Relaxed structures from a DFT study of a vacancy of Ge in SiGe (F-43m)

They can include metastable forms and reference structures, such as a clean host or a free molecule. Learned potentials proposed many of the starting structures, and made any amorphous part.

A periodic cell (Ge127Si128, net moment 2 μB), relaxed in r2SCAN:
255
Lattice="-11.0935 11.0935 11.0935 11.0935 -11.0935 11.0935 11.0935 11.0935 -11.0935" pbc="T T T"
Ge 13.874 5.554 -5.545
Ge 11.092 8.319 -5.548
Ge 8.318 11.095 -5.549
Si 9.713 4.162 -4.158
Si 15.255 4.16 -4.16
Si 6.932 6.93 -4.162
Si 12.48 6.935 -4.16
Si 4.164 9.707 -4.166
Si 9.705 9.706 -4.161
Si 6.932 12.485 -4.165
Ge 8.322 2.774 -2.776
Ge 13.874 2.775 -2.766
Ge 19.41 2.774 -2.771
Ge 5.546 5.545 -2.774
Ge 11.095 5.55 -2.77
Ge 2.781 8.318 -2.781
Ge 8.317 8.32 -2.776
Ge 5.547 11.096 -2.778
Si 15.257 1.387 -1.381
Si 1.387 4.158 -1.387
Si 6.932 4.158 -1.389
Si 12.48 4.16 -1.385
Si 4.161 6.933 -1.387
Si 9.701 6.932 -1.388
Si 15.247 6.933 -1.387
Si 1.4 9.706 -1.394
Si 6.931 9.708 -1.389
Si 12.475 9.701 -1.379
Si 4.163 12.486 -1.392
Si 1.382 15.251 -1.384
Ge 19.412 -0.002 0.003
Ge -0.001 2.774 0.001
Ge 5.547 2.768 -0.003
Ge 11.092 2.772 0
Ge 16.641 2.776 0.006
Ge 2.781 5.539 -0.001
Ge 8.317 5.544 0
Ge 13.863 5.55 0.003
Ge 0.031 8.305 -0.015
Ge 5.548 8.32 0
Ge 11.083 8.319 0
Ge 2.78 11.096 -0.002
Ge 8.316 11.096 -0.003
Ge -0.005 13.858 0.009
Ge 5.548 13.888 -0.021
Ge 2.773 16.642 -0.007
Si 1.386 1.386 1.386
Si 6.933 1.382 1.385
Si 12.479 1.388 1.387
Si 18.026 1.388 1.391
Si -1.388 4.163 1.387
Si 4.164 4.154 1.387
Si 9.705 4.159 1.386
Si 15.253 4.166 1.389
Si 1.4 6.926 1.386
Si 6.932 6.931 1.388
Si 12.475 6.941 1.381
Si -1.348 9.685 1.365
Si 4.163 9.706 1.387
Si 9.7 9.708 1.388
Si 1.393 12.477 1.389
Si 6.931 12.49 1.377
Si 4.163 15.259 1.381
Si 1.376 18.015 1.385
Si -1.385 20.798 1.385
Ge 8.318 -2.771 2.772
Ge -0.001 0 2.773
Ge 5.54 0 2.773
Ge 11.093 0 2.773
Ge 16.633 0 2.773
Ge -2.773 2.777 2.777
Ge 2.766 2.779 2.774
Ge 8.318 2.771 2.775
Ge 13.865 2.777 2.775
Ge 5.547 5.542 2.776
Ge 11.091 5.549 2.775
Ge -0.016 5.568 2.77
Ge 2.78 8.318 2.776
Ge 8.316 8.317 2.777
Ge 0.004 11.093 2.773
Ge 5.549 11.093 2.773
Ge 11.087 11.093 2.773
Ge -2.801 13.804 2.8
Ge 2.78 13.869 2.77
Ge -0.015 16.619 2.777
Ge 2.766 19.407 2.773
Si -1.414 6.972 4.149
Si 4.164 -4.155 4.16
Si 9.705 -4.159 4.161
Si 1.386 -1.386 4.161
Si 6.933 -1.382 4.162
Si 12.479 -1.388 4.16
Si 18.026 -1.389 4.156
Si -1.385 1.389 4.162
Si 4.154 1.39 4.163
Si 9.708 1.388 4.162
Si 15.248 1.389 4.164
Si 1.376 4.172 4.161
Si 6.932 4.155 4.165
Si 12.482 4.17 4.162
Si 4.163 6.927 4.166
Si 9.703 6.93 4.166
Si 1.393 9.709 4.158
Si 6.931 9.697 4.17
Si -1.348 12.501 4.182
Si 4.163 12.48 4.16
Si 9.7 12.479 4.159
Si -4.156 15.241 4.17
Si 1.4 15.26 4.161
Si -1.388 18.023 4.16
Ge 8.317 -5.545 5.547
Ge 5.547 -2.768 5.55
Ge 11.092 -2.773 5.547
Ge 16.641 -2.777 5.541
Ge 16.639 2.78 5.543
Ge -2.783 5.572 5.531
Ge 13.876 5.567 5.538
Ge -0.006 8.329 5.538
Ge 11.092 8.322 5.545
Ge -2.802 11.119 5.483
Ge 2.78 11.09 5.549
Ge 5.548 13.867 5.547
Ge -2.771 16.637 5.548
Ge 2.771 0.001 5.551
Ge 8.32 0.003 5.551
Ge 13.859 0 5.553
Ge -0.001 2.78 5.551
Ge 5.545 2.769 5.553
Ge 11.093 2.777 5.553
Ge 2.773 5.545 5.554
Ge 8.317 5.538 5.557
Ge 5.548 8.298 5.568
Ge 8.316 11.09 5.55
Ge 0.031 13.881 5.561
Si -4.172 7.028 6.839
Si 9.701 -6.932 6.935
Si 15.247 -6.933 6.934
Si 6.932 -4.158 6.936
Si 12.48 -4.161 6.931
Si 4.16 -1.384 6.939
Si 9.705 -1.387 6.937
Si 1.389 1.388 6.943
Si 6.928 1.38 6.944
Si 12.47 1.388 6.945
Si -1.394 4.176 6.925
Si 4.158 4.15 6.947
Si 9.7 4.152 6.949
Si 15.252 4.173 6.924
Si 1.382 6.936 6.931
Si 12.479 6.937 6.93
Si -1.414 9.718 6.895
Si 4.163 9.701 6.939
Si 9.703 9.701 6.936
Si -4.156 12.49 6.921
Si 1.4 12.48 6.941
Si 6.932 12.479 6.936
Si 6.931 6.897 6.969
Ge 5.546 -5.546 8.321
Ge 11.095 -5.55 8.317
Ge 2.77 -2.771 8.323
Ge 8.322 -2.775 8.323
Ge -0.003 0.001 8.323
Ge 5.548 -0.008 8.335
Ge 11.078 -0.003 8.341
Ge -2.776 2.784 8.311
Ge 2.782 2.764 8.341
Ge 8.311 2.757 8.345
Ge 13.866 2.78 8.318
Ge -0.002 5.549 8.318
Ge 11.092 5.544 8.322
Ge -5.547 5.604 8.263
Ge -2.783 8.336 8.295
Ge 2.773 8.313 8.322
Ge 8.317 8.309 8.329
Ge -5.546 11.101 8.305
Ge -0.016 11.097 8.299
Ge 5.547 11.091 8.325
Ge 11.09 11.092 8.318
Ge 5.546 5.489 8.378
Si 9.705 -9.706 9.708
Si 6.932 -6.931 9.709
Si 9.713 -4.163 9.705
Si 6.937 -1.397 9.719
Si -1.391 1.392 9.704
Si 4.165 1.365 9.742
Si 9.68 1.376 9.745
Si -4.163 4.196 9.671
Si 1.386 4.156 9.71
Si -6.935 6.943 9.693
Si -1.394 6.941 9.691
Si 4.158 6.92 9.717
Si 9.7 6.918 9.715
Si -4.165 9.713 9.697
Si 1.376 9.705 9.695
Si 6.932 9.702 9.712
Si -6.934 12.477 9.701
Si -1.388 12.48 9.704
Si 6.921 4.065 9.802
Ge 8.322 -5.544 11.092
Ge 5.535 -2.769 11.099
Ge 2.778 -0.018 11.117
Ge -0.001 2.771 11.096
Ge 2.783 5.526 11.102
Ge 8.311 5.522 11.109
Ge -2.776 5.555 11.083
Ge -5.548 8.324 11.087
Ge -0.001 8.316 11.087
Ge 5.545 8.313 11.097
Ge 11.093 8.313 11.09
Ge -8.322 11.092 11.09
Ge -2.773 11.09 11.089
Ge 2.766 11.093 11.087
Ge 8.292 -0.027 11.156
Ge 5.56 2.606 11.26
Si 6.937 -4.148 12.471
Si 4.209 -1.357 12.511
Si 1.387 1.382 12.485
Si 4.165 4.125 12.502
Si 9.68 4.122 12.491
Si -1.391 4.163 12.474
Si -4.162 6.938 12.476
Si 1.389 6.923 12.479
Si 6.928 6.923 12.487
Si -6.939 9.703 12.477
Si -1.385 9.705 12.478
Si 4.154 9.704 12.477
Si 6.869 1.078 12.788
Ge 2.778 -2.751 13.849
Ge 8.291 -2.71 13.841
Ge 5.548 -5.532 13.859
Ge 2.779 2.75 13.885
Ge -2.777 2.776 13.864
Ge -0.003 5.544 13.866
Ge 5.548 5.531 13.875
Ge -5.546 5.551 13.864
Ge 2.771 8.316 13.866
Ge 8.32 8.316 13.864
Si 6.866 -1.076 14.943
Si 6.928 -6.923 15.247
Si 4.165 -4.126 15.232
Si 1.387 -1.383 15.249
Si 4.209 1.355 15.224
Si -4.162 4.162 15.252
Si 1.382 4.152 15.259
Si 4.16 6.927 15.251
Ge 5.559 -2.606 16.473
Ge 2.778 0.018 16.618
Ge -0.011 2.774 16.641
Ge 5.535 2.768 16.635
Ge 2.77 5.543 16.638
Si 4.164 -1.366 17.992
Si 1.382 1.392 18.019
Ge 2.782 -2.765 19.393
Ge 2.77 2.771 19.411
Si 1.389 -1.388 20.79

A periodic cell (Ge127Si128, net moment 2 μB), relaxed in HSE06:
255
Lattice="-11.1025 11.1025 11.1025 11.1025 -11.1025 11.1025 11.1025 11.1025 -11.1025" pbc="T T T"
Ge 11.102 8.326 -5.553
Ge 8.326 11.104 -5.554
Ge 8.331 5.548 -5.55
Ge 13.887 5.56 -5.55
Si 9.723 4.166 -4.161
Si 15.268 4.164 -4.163
Si 6.938 6.936 -4.166
Si 12.491 6.941 -4.163
Si 4.169 9.715 -4.17
Si 9.713 9.714 -4.165
Si 6.938 12.496 -4.169
Ge 8.331 2.777 -2.779
Ge 13.887 2.777 -2.767
Ge 19.426 2.776 -2.773
Ge 5.551 5.55 -2.777
Ge 11.105 5.555 -2.772
Ge 2.785 8.326 -2.784
Ge 8.324 8.326 -2.779
Ge 5.553 11.106 -2.781
Ge 2.776 13.886 -2.778
Si 15.271 1.387 -1.381
Si 1.388 4.161 -1.388
Si 6.939 4.161 -1.391
Si 12.491 4.163 -1.386
Si 4.165 6.939 -1.388
Si 9.708 6.937 -1.389
Si 15.257 6.937 -1.389
Si 1.404 9.715 -1.396
Si 6.938 9.716 -1.391
Si 12.483 9.708 -1.381
Si 4.167 12.498 -1.395
Si 1.383 15.263 -1.385
Ge 19.428 -0.002 0.003
Ge -0.001 2.776 0.002
Ge 5.553 2.769 -0.003
Ge 11.102 2.774 0
Ge 16.656 2.779 0.006
Ge 2.785 5.542 -0.001
Ge 8.324 5.548 0
Ge 13.874 5.554 0.003
Ge 0.037 8.31 -0.017
Ge 5.554 8.326 0
Ge 11.09 8.326 -0.001
Ge 2.785 11.106 -0.003
Ge 8.323 11.106 -0.004
Ge -0.004 13.869 0.009
Ge 5.555 13.903 -0.025
Ge 2.776 16.656 -0.008
Si 1.388 1.387 1.387
Si 6.939 1.382 1.386
Si 12.49 1.389 1.388
Si 18.042 1.389 1.393
Si -1.388 4.167 1.388
Si 4.169 4.157 1.388
Si 9.713 4.162 1.387
Si 15.266 4.17 1.391
Si 1.404 6.931 1.388
Si 6.938 6.936 1.39
Si 12.483 6.945 1.381
Si -1.338 9.691 1.364
Si 4.168 9.715 1.388
Si 9.707 9.716 1.389
Si 1.397 12.488 1.39
Si 6.937 12.502 1.376
Si 4.167 15.273 1.381
Si 1.377 18.028 1.386
Si -1.385 20.814 1.386
Ge 8.326 -2.773 2.774
Ge 0 0 2.776
Ge 5.544 0 2.776
Ge 11.102 0 2.776
Ge 16.647 0 2.776
Ge -2.775 2.78 2.779
Ge 2.768 2.782 2.776
Ge 8.326 2.772 2.777
Ge 13.876 2.78 2.777
Ge 5.553 5.546 2.779
Ge -0.016 5.574 2.773
Ge 11.099 5.553 2.778
Ge 2.785 8.324 2.779
Ge 8.323 8.323 2.78
Ge 0.009 11.102 2.776
Ge 5.555 11.102 2.776
Ge 11.095 11.102 2.776
Ge -2.8 13.811 2.81
Ge 2.785 13.881 2.772
Ge -0.016 16.63 2.779
Ge 2.768 19.423 2.775
Si 4.169 -4.157 4.163
Si 9.713 -4.162 4.164
Si 1.388 -1.387 4.165
Si 6.939 -1.382 4.165
Si 12.49 -1.389 4.163
Si 18.042 -1.39 4.158
Si -1.385 1.39 4.166
Si 4.158 1.391 4.167
Si 9.717 1.39 4.166
Si 15.26 1.391 4.167
Si 1.377 4.177 4.165
Si 6.938 4.158 4.169
Si 12.493 4.175 4.166
Si 4.167 6.932 4.171
Si 9.71 6.935 4.171
Si -1.416 6.981 4.151
Si 1.397 9.716 4.162
Si 6.937 9.703 4.175
Si -1.338 12.514 4.188
Si 4.168 12.49 4.164
Si 9.706 12.489 4.162
Si -4.159 15.253 4.175
Si 1.404 15.274 4.163
Si -1.388 18.038 4.163
Ge 16.656 -2.779 5.545
Ge 16.653 2.783 5.547
Ge -2.785 5.579 5.534
Ge 13.89 5.575 5.542
Ge -0.004 8.336 5.542
Ge 11.1 8.329 5.55
Ge -2.8 11.137 5.484
Ge 8.324 -5.548 5.552
Ge 5.553 -2.769 5.555
Ge 11.102 -2.774 5.552
Ge 2.774 0.001 5.556
Ge 8.328 0.004 5.556
Ge 13.871 0.001 5.558
Ge 0 2.783 5.556
Ge 5.55 2.771 5.559
Ge 11.102 2.78 5.559
Ge 2.776 5.549 5.56
Ge 8.324 5.541 5.564
Ge 5.555 8.302 5.576
Ge 2.785 11.099 5.554
Ge 8.323 11.099 5.555
Ge 0.038 13.895 5.569
Ge 5.554 13.878 5.552
Si -4.178 7.047 6.831
Si 9.708 -6.938 6.941
Si 15.258 -6.938 6.941
Si 6.938 -4.161 6.942
Si 12.491 -4.163 6.937
Si 4.164 -1.385 6.945
Si 9.714 -1.388 6.943
Si -1.396 4.182 6.93
Si 15.265 4.179 6.928
Si 1.383 6.942 6.936
Si 12.49 6.943 6.936
Si -1.416 9.727 6.897
Si 4.167 9.707 6.946
Si 9.71 9.707 6.943
Si -4.159 12.501 6.927
Si 1.404 12.49 6.948
Si 6.938 12.489 6.942
Si 1.391 1.39 6.951
Si 6.935 1.381 6.951
Si 12.48 1.389 6.952
Si 4.162 4.153 6.955
Si 9.707 4.154 6.957
Si 6.936 6.898 6.98
Ge 5.551 -5.55 8.328
Ge 11.105 -5.555 8.324
Ge 2.772 -2.773 8.33
Ge 8.331 -2.777 8.33
Ge -0.004 0.002 8.329
Ge 5.553 -0.009 8.343
Ge -2.778 2.788 8.317
Ge 11.102 5.549 8.329
Ge -5.55 5.617 8.262
Ge -0.001 5.553 8.325
Ge -2.785 8.344 8.299
Ge 2.776 8.319 8.33
Ge 8.324 8.314 8.337
Ge -5.549 11.111 8.311
Ge -0.016 11.106 8.304
Ge 5.553 11.099 8.332
Ge 11.099 11.101 8.325
Ge 11.087 -0.003 8.35
Ge 2.787 2.766 8.351
Ge 8.317 2.758 8.355
Ge 5.552 5.486 8.393
Si 9.713 -9.714 9.716
Si 6.938 -6.936 9.718
Si 9.723 -4.166 9.712
Si 6.944 -1.399 9.728
Si -1.393 1.395 9.711
Si -4.167 4.205 9.674
Si 1.387 4.16 9.718
Si -6.94 6.95 9.699
Si -1.396 6.948 9.697
Si 4.162 6.924 9.726
Si 9.707 6.921 9.724
Si -4.168 9.721 9.703
Si 1.377 9.713 9.702
Si 6.938 9.709 9.721
Si -6.939 12.487 9.709
Si -1.388 12.49 9.711
Si 4.169 1.363 9.753
Si 9.687 1.375 9.757
Si 6.925 4.055 9.823
Ge 8.331 -5.548 11.101
Ge 5.541 -2.774 11.105
Ge 2.776 -0.018 11.123
Ge -0.002 2.774 11.104
Ge 2.787 5.527 11.112
Ge 8.317 5.523 11.12
Ge -2.778 5.561 11.09
Ge -5.553 8.331 11.095
Ge 0 8.322 11.095
Ge 5.55 8.319 11.107
Ge 11.103 8.319 11.098
Ge -8.329 11.101 11.098
Ge -2.775 11.099 11.098
Ge 2.768 11.102 11.096
Ge 8.303 -0.035 11.17
Ge 5.563 2.588 11.29
Si 6.944 -4.151 12.479
Si 4.204 -1.364 12.514
Si 1.386 1.384 12.495
Si 4.169 4.125 12.516
Si 9.687 4.121 12.503
Si -1.393 4.167 12.483
Si -4.164 6.945 12.485
Si 1.391 6.928 12.488
Si 6.935 6.927 12.497
Si -6.945 9.711 12.487
Si -1.385 9.712 12.488
Si 4.158 9.712 12.487
Si 6.885 1.048 12.83
Ge 8.303 -2.709 13.844
Ge 5.553 -5.535 13.87
Ge 2.776 -2.755 13.861
Ge -2.779 2.779 13.874
Ge 2.776 2.755 13.896
Ge -0.004 5.549 13.876
Ge 5.553 5.535 13.887
Ge -5.55 5.557 13.875
Ge 2.774 8.322 13.877
Ge 8.328 8.322 13.875
Si 6.885 -1.048 14.926
Si 4.169 -4.126 15.241
Si 4.204 1.364 15.242
Si 6.935 -6.927 15.259
Si 1.386 -1.384 15.262
Si -4.165 4.167 15.264
Si 1.38 4.157 15.273
Si 4.164 6.933 15.263
Ge 5.563 -2.588 16.467
Ge 2.776 0.018 16.633
Ge -0.013 2.776 16.655
Ge 5.541 2.774 16.652
Ge 2.772 5.549 16.651
Si 4.169 -1.363 18.004
Si 1.38 1.394 18.035
Ge 2.787 -2.766 19.406
Ge 2.772 2.773 19.427
Si 1.391 -1.39 20.806

A periodic cell (Ge127Si128), relaxed in HSE06:
255
Lattice="-11.1025 11.1025 11.1025 11.1025 -11.1025 11.1025 11.1025 11.1025 -11.1025" pbc="T T T"
Si 12.486 9.712 -6.934
Ge 8.327 11.103 -5.555
Ge 13.896 5.576 -5.535
Ge 11.098 8.319 -5.546
Si 6.936 6.913 -4.185
Si 9.711 9.711 -4.161
Si 6.929 12.497 -4.183
Si 15.273 4.213 -4.114
Si 12.496 6.95 -4.145
Ge 5.545 5.473 -2.854
Ge 13.896 2.792 -2.751
Ge 11.102 5.555 -2.772
Ge 8.315 8.313 -2.789
Ge 5.551 11.102 -2.792
Ge 11.095 11.106 -2.763
Ge 8.308 13.894 -2.801
Si 15.275 1.395 -1.369
Si 6.936 4.142 -1.414
Si 12.496 4.181 -1.377
Si 4.171 6.889 -1.438
Si 9.701 6.934 -1.392
Si 1.423 9.706 -1.407
Si 6.929 9.706 -1.404
Si 12.476 9.717 -1.358
Si 4.172 12.499 -1.404
Si 9.679 12.498 -1.407
Si 1.4 15.27 -1.392
Ge 13.877 0 0.003
Ge 19.43 -0.001 0.003
Ge 5.554 2.759 -0.015
Ge 11.098 2.78 -0.008
Ge 16.657 2.79 0.016
Ge 2.793 5.526 -0.017
Ge 8.315 5.538 -0.014
Ge 13.876 5.583 0.021
Ge 0.062 8.303 -0.024
Ge 5.549 8.296 -0.031
Ge 11.073 8.329 0.002
Ge 2.797 11.102 -0.011
Ge 8.305 11.102 -0.011
Ge 0.029 13.875 0.002
Ge 5.553 13.908 -0.031
Ge 2.786 16.666 -0.014
Si 4.158 -1.382 1.381
Si 15.261 -1.395 1.394
Si 1.383 1.39 1.383
Si 6.943 1.381 1.381
Si 12.486 1.392 1.385
Si 18.046 1.394 1.394
Si 4.172 4.144 1.38
Si 9.711 4.166 1.384
Si 15.267 4.186 1.398
Si 1.423 6.92 1.38
Si 6.929 6.923 1.379
Si 12.476 6.969 1.391
Si -1.301 9.686 1.36
Si 4.175 9.7 1.374
Si 9.683 9.715 1.388
Si 1.419 12.49 1.388
Si 6.927 12.504 1.374
Si -1.375 15.235 1.391
Si 4.172 15.281 1.379
Si 1.39 18.039 1.384
Si -1.384 20.812 1.385
Ge 2.774 -2.773 2.776
Ge 8.327 -2.773 2.775
Ge -0.001 0 2.775
Ge 5.551 0 2.775
Ge 11.102 0 2.775
Ge 16.653 0 2.775
Ge -2.772 2.787 2.779
Ge 2.774 2.772 2.775
Ge 8.327 2.772 2.776
Ge 13.873 2.787 2.772
Ge 5.551 5.534 2.775
Ge 0.007 5.564 2.771
Ge 11.095 5.564 2.78
Ge 2.797 8.316 2.775
Ge 8.305 8.316 2.775
Ge -2.736 8.382 2.756
Ge 0.037 11.102 2.775
Ge 5.551 11.102 2.775
Ge 11.064 11.102 2.775
Ge -2.736 13.822 2.795
Ge 2.797 13.888 2.775
Ge 8.305 13.888 2.775
Ge 0.007 16.64 2.78
Ge -2.772 19.417 2.772
Si 9.711 -4.166 4.167
Si 4.172 -4.145 4.171
Si 6.943 -1.382 4.17
Si 12.486 -1.393 4.166
Si 18.046 -1.395 4.157
Si -1.384 1.392 4.166
Si 4.158 1.381 4.17
Si 9.719 1.39 4.168
Si 15.261 1.394 4.157
Si 6.929 4.144 4.171
Si 1.39 4.166 4.167
Si 12.493 4.183 4.163
Si 4.172 6.923 4.172
Si 9.679 6.92 4.171
Si -1.375 6.969 4.16
Si 1.419 9.715 4.163
Si 6.927 9.7 4.177
Si 12.402 9.686 4.191
Si -1.301 12.518 4.191
Si 4.175 12.504 4.177
Si 9.683 12.49 4.163
Si 1.423 15.285 4.171
Si -1.392 18.021 4.163
Ge 16.657 -2.791 5.534
Ge 13.877 -0.001 5.548
Ge 16.65 2.79 5.534
Ge -2.775 5.583 5.53
Ge 13.888 5.589 5.537
Ge 0.029 8.329 5.549
Ge -2.736 11.121 5.496
Ge -2.787 16.615 5.537
Ge 8.315 -5.539 5.565
Ge 5.554 -2.759 5.566
Ge 11.098 -2.781 5.559
Ge 2.771 -0.004 5.563
Ge 8.331 0.003 5.563
Ge 0.004 2.78 5.559
Ge 5.547 2.759 5.566
Ge 11.106 2.783 5.556
Ge 2.786 5.538 5.565
Ge 8.308 5.526 5.568
Ge 5.553 8.296 5.582
Ge 11.039 8.303 5.574
Ge 2.797 11.102 5.561
Ge 8.305 11.102 5.561
Ge 0.062 13.901 5.574
Ge 5.549 13.908 5.582
Si -4.167 7.059 6.819
Si 9.701 -6.935 6.943
Si 12.496 -4.182 6.928
Si 15.275 -1.396 6.92
Si 12.493 1.391 6.941
Si -1.395 4.181 6.928
Si 15.268 4.189 6.918
Si 1.4 6.934 6.943
Si 12.478 6.942 6.935
Si -1.375 9.717 6.908
Si -4.167 12.467 6.873
Si -1.376 15.262 6.935
Si 6.936 -4.143 6.965
Si 4.165 -1.378 6.962
Si 9.711 -1.388 6.959
Si 1.391 1.387 6.959
Si 6.937 1.377 6.962
Si 4.165 4.142 6.965
Si 9.708 4.152 6.957
Si 6.931 6.889 6.989
Si 4.172 9.706 6.954
Si 9.679 9.706 6.958
Si 1.423 12.498 6.958
Si 6.929 12.499 6.954
Ge -5.547 5.629 8.249
Ge 8.315 -8.314 8.339
Ge 11.102 -5.556 8.323
Ge 13.896 -2.793 8.302
Ge 11.109 -0.005 8.34
Ge 13.889 2.789 8.314
Ge 11.102 5.547 8.331
Ge -0.001 5.555 8.323
Ge -2.775 8.348 8.295
Ge 2.786 8.313 8.34
Ge -5.552 11.102 8.289
Ge 0.007 11.106 8.314
Ge 5.551 11.102 8.343
Ge 11.095 11.098 8.314
Ge -2.787 13.864 8.288
Ge 5.545 -5.474 8.405
Ge 2.773 -2.755 8.359
Ge 8.316 -2.762 8.365
Ge 5.551 0 8.365
Ge 2.786 2.761 8.365
Ge 8.328 2.754 8.359
Ge 5.556 5.473 8.405
Ge 8.308 8.31 8.352
Si 9.711 -9.711 9.712
Si 12.496 -6.951 9.696
Si 6.936 -6.914 9.735
Si 9.726 -4.16 9.718
Si 9.728 1.384 9.745
Si -4.172 4.213 9.665
Si 1.375 4.159 9.718
Si -1.395 6.95 9.696
Si 4.165 6.913 9.735
Si 9.708 6.92 9.726
Si -6.937 6.96 9.689
Si -4.166 9.724 9.692
Si 1.39 9.711 9.712
Si 6.929 9.707 9.734
Si -6.938 12.48 9.692
Si -1.392 12.49 9.695
Si 4.166 -4.044 9.835
Si 6.936 -1.366 9.78
Si 4.166 1.365 9.78
Si 6.936 4.043 9.835
Ge 11.098 -8.319 11.097
Ge 8.316 -5.513 11.116
Ge -0.063 2.799 11.079
Ge 2.786 5.512 11.116
Ge 8.328 5.519 11.124
Ge -2.794 5.576 11.086
Ge -5.555 8.343 11.087
Ge 0.004 8.319 11.097
Ge 5.547 8.311 11.119
Ge 11.106 8.321 11.095
Ge -8.332 11.105 11.091
Ge -2.772 11.099 11.091
Ge 2.735 0.019 11.158
Ge 8.367 -0.02 11.158
Ge 5.509 -2.566 11.313
Ge 5.592 2.565 11.313
Si 9.711 -6.92 12.49
Si 6.936 -4.098 12.513
Si 1.3 1.415 12.462
Si 4.166 4.097 12.513
Si -1.424 4.182 12.482
Si 1.391 6.919 12.49
Si 6.937 6.916 12.5
Si -4.173 6.958 12.483
Si -1.384 9.712 12.485
Si 4.112 -1.039 12.839
Si 6.99 1.038 12.839
Ge 5.551 -5.514 13.878
Ge 2.735 -2.721 13.897
Ge 2.735 2.72 13.859
Ge -0.008 5.538 13.874
Ge 5.551 5.513 13.878
Ge -5.552 5.567 13.878
Ge 2.771 8.315 13.881
Si 6.99 -1.039 14.917
Si 4.112 1.038 14.917
Si 4.166 -4.098 15.243
Si 6.936 4.097 15.243
Si 6.937 -6.917 15.256
Si 1.374 4.132 15.263
Si -4.173 4.179 15.275
Si 4.165 6.916 15.256
Ge 5.592 -2.566 16.443
Ge 5.509 2.565 16.443
Ge 2.735 -0.02 16.598
Ge 2.773 5.519 16.632
Ge -0.03 2.773 16.651
Si 4.166 4.043 17.921
Si 4.166 -1.366 17.976
Si 1.374 1.384 18.011
Ge 2.786 -2.762 19.391
Ge 2.773 2.754 19.397
Si 1.391 -1.388 20.797
